Relaxed crystal structures

RhAgH2 (R-3m), relaxed in r2SCAN:
{"group": "R-3m", "cell": {"a": 2.961, "c": 14.678}, "sites": [["Rh", "3a", 0, 0, 0], ["Ag", "3b", 0, 0, 0.5], ["H", "6c", 0, 0, 0.289]]}

NaRhH3 (Pm-3m), relaxed in r2SCAN:
{"group": "Pm-3m", "cell": {"a": 3.507}, "sites": [["Na", "1a", 0, 0, 0], ["Rh", "1b", 0.5, 0.5, 0.5], ["H", "3c", 0, 0.5, 0.5]]}

LiRhH2 (R-3m), relaxed in r2SCAN:
{"group": "R-3m", "cell": {"a": 2.933, "c": 13.032}, "sites": [["Rh", "3a", 0, 0, 0], ["Li", "3b", 0, 0, 0.5], ["H", "6c", 0, 0, 0.2748]]}

RbRhH3 (Pm-3m), relaxed in r2SCAN:
{"group": "Pm-3m", "cell": {"a": 3.824}, "sites": [["Rb", "1a", 0, 0, 0], ["Rh", "1b", 0.5, 0.5, 0.5], ["H", "3c", 0, 0.5, 0.5]]}

RhPdH4 (P4/mmm), relaxed in r2SCAN:
{"group": "P4/mmm", "cell": {"a": 3.058, "c": 4.499}, "sites": [["Rh", "1a", 0, 0, 0], ["Pd", "1d", 0.5, 0.5, 0.5], ["H", "4i", 0, 0.5, 0.2263]]}

RhCuH4 (P4/mmm), relaxed in r2SCAN:
{"group": "P4/mmm", "cell": {"a": 3.045, "c": 4.266}, "sites": [["Rh", "1a", 0, 0, 0], ["Cu", "1d", 0.5, 0.5, 0.5], ["H", "4i", 0, 0.5, 0.2344]]}

YRhH3 (Pm-3m), relaxed in PBEsol:
{"group": "Pm-3m", "cell": {"a": 3.622}, "sites": [["Y", "1a", 0, 0, 0], ["Rh", "1b", 0.5, 0.5, 0.5], ["H", "3c", 0, 0.5, 0.5]]}
